Relaxed crystal structures

Bi8Se (P21/m), relaxed in r2SCAN+rVV10:
{"group": "P2_1/m", "cell": {"a": 4.657, "b": 4.454, "c": 30.012, "beta": 93.44}, "sites": [["Bi", "2e", 0.2269, 0.75, 0.0052], ["Bi", "2e", 0.2599, 0.75, 0.1065], ["Bi", "2e", 0.7137, 0.25, 0.1167], ["Bi", "2e", 0.7433, 0.25, 0.218], ["Bi", "2e", 0.1976, 0.75, 0.2296], ["Bi", "2e", 0.2147, 0.75, 0.3312], ["Bi", "2e", 0.6702, 0.25, 0.3401], ["Bi", "2e", 0.7241, 0.25, 0.4421], ["Se", "2e", 0.0974, 0.75, 0.4453]]}

Bi2Se3 (Pmmn), relaxed in r2SCAN+rVV10:
{"group": "Pmmn", "origin": 2, "cell": {"a": 12.241, "b": 4.237, "c": 17.39}, "sites": [["Se", "4f", 0.0775, 0.25, 0.4339], ["Bi", "4f", 0.066, 0.25, 0.2834], ["Se", "4f", 0.0827, 0.25, 0.0856], ["Bi", "4f", 0.0847, 0.25, 0.8914], ["Se", "4f", 0.0937, 0.25, 0.7355], ["Se", "2b", 0.25, 0.75, 0.9111], ["Bi", "2b", 0.25, 0.75, 0.0988], ["Se", "2b", 0.25, 0.75, 0.2577], ["Bi", "2b", 0.25, 0.75, 0.4534], ["Se", "2b", 0.25, 0.75, 0.6015]]}

Bi2Se3 (Pmma), no spin, relaxed in r2SCAN+rVV10:
{"group": "Pmma", "cell": {"a": 27.041, "b": 4.159, "c": 15.436}, "sites": [["Se", "2a", 0, 0, 0], ["Bi", "4i", 0.0046, 0, 0.1957], ["Se", "4i", 0.0173, 0, 0.3808], ["Se", "4j", 0.0954, 0.5, 0.1731], ["Bi", "4j", 0.0883, 0.5, 0.3837], ["Bi", "4j", 0.0844, 0.5, 0.9761], ["Se", "4j", 0.0935, 0.5, 0.5617], ["Se", "4j", 0.0651, 0.5, 0.791], ["Se", "4i", 0.1732, 0, 0.3545], ["Bi", "4i", 0.1673, 0, 0.5751], ["Bi", "4i", 0.1696, 0, 0.1501], ["Se", "4i", 0.1706, 0, 0.7477], ["Se", "4i", 0.1567, 0, 0.9682], ["Se", "2f", 0.25, 0.5, 0.5487], ["Bi", "2f", 0.25, 0.5, 0.7709], ["Bi", "2f", 0.25, 0.5, 0.3625], ["Se", "2f", 0.25, 0.5, 0.9377], ["Se", "2f", 0.25, 0.5, 0.1643]]}

Bi2Se3 (P21/m), relaxed in r2SCAN+rVV10:
{"group": "P2_1/m", "cell": {"a": 6.153, "b": 4.158, "c": 11.529, "beta": 98.84}, "sites": [["Bi", "2e", 0.0307, 0.25, 0.8438], ["Bi", "2e", 0.2867, 0.75, 0.5701], ["Se", "2e", 0.258, 0.75, 0.9694], ["Se", "2e", 0.4264, 0.25, 0.7297], ["Se", "2e", 0.8824, 0.75, 0.6285]]}

BiSe2 (P-3m1), relaxed in PBEsol:
{"group": "P-3m1", "cell": {"a": 4.224, "c": 5.046}, "sites": [["Bi", "1a", 0, 0, 0], ["Se", "2d", "1/3", "2/3", 0.3226]]}

Bi2Se3 (Cmcm), relaxed in r2SCAN+rVV10:
{"group": "Cmcm", "cell": {"a": 4.117, "b": 23.216, "c": 24.336}, "sites": [["Se", "4a", 0, 0, 0], ["Bi", "8f", 0, 0.6, 0.0021], ["Se", "8f", 0, 0.183, 0.0091], ["Se", "8f", 0, 0.5784, 0.129], ["Bi", "8f", 0, 0.1851, 0.1264], ["Se", "8f", 0, 0.7658, 0.1284], ["Bi", "8f", 0, 0.9827, 0.1251], ["Se", "8f", 0, 0.3979, 0.1126], ["Se", "4c", 0, 0.1686, 0.25], ["Bi", "4c", 0, 0.78, 0.25], ["Se", "4c", 0, 0.3573, 0.25], ["Bi", "4c", 0, 0.5772, 0.25], ["Se", "4c", 0, 0.9866, 0.25]]}

Bi2Se3 (Pnma), relaxed in r2SCAN+rVV10:
{"group": "Pnma", "cell": {"a": 7.595, "b": 4.039, "c": 19.684}, "sites": [["Bi", "4c", 0.7546, 0.75, 0.0089], ["Bi", "4c", 0.9002, 0.25, 0.1925], ["Se", "4c", 0.6148, 0.25, 0.0975], ["Se", "4c", 0.0551, 0.75, 0.0812], ["Se", "4c", 0.7531, 0.75, 0.2682]]}

Bi13Se2 (P-3m1), relaxed in r2SCAN+rVV10:
{"group": "P-3m1", "cell": {"a": 4.401, "c": 30.209}, "sites": [["Bi", "1a", 0, 0, 0], ["Se", "2d", "1/3", "2/3", 0.0523], ["Bi", "2d", "2/3", "1/3", 0.1245], ["Bi", "2c", 0, 0, 0.1804], ["Bi", "2d", "1/3", "2/3", 0.2629], ["Bi", "2d", "2/3", "1/3", 0.3187], ["Bi", "2c", 0, 0, 0.4024], ["Bi", "2d", "1/3", "2/3", 0.4578]]}

Bi17Se2 (R-3m), relaxed in r2SCAN+rVV10:
{"group": "R-3m", "cell": {"a": 4.429, "c": 114.394}, "sites": [["Bi", "3a", 0, 0, 0], ["Se", "6c", 0, 0, 0.6803], ["Bi", "6c", 0, 0, 0.3659], ["Bi", "6c", 0, 0, 0.0472], ["Bi", "6c", 0, 0, 0.7354], ["Bi", "6c", 0, 0, 0.4167], ["Bi", "6c", 0, 0, 0.105], ["Bi", "6c", 0, 0, 0.7862], ["Bi", "6c", 0, 0, 0.4746], ["Bi", "6c", 0, 0, 0.1558]]}
